Relaxed crystal structures

LaMoO4 (I41/a), relaxed in HSE06:
{"group": "I4_1/a", "origin": 2, "cell": {"a": 5.393, "c": 11.695}, "sites": [["Mo", "4a", 0, 0.25, 0.125], ["La", "4b", 0, 0.25, 0.625], ["O", "16f", 0.1517, -0.0031, 0.2022]]}

LaMoO4 (I41/a), relaxed in PBEsol:
{"group": "I4_1/a", "origin": 2, "cell": {"a": 5.373, "c": 11.539}, "sites": [["Mo", "4a", 0, 0.25, 0.125], ["La", "4b", 0, 0.25, 0.625], ["O", "16f", 0.1582, -0.0006, 0.2046]]}
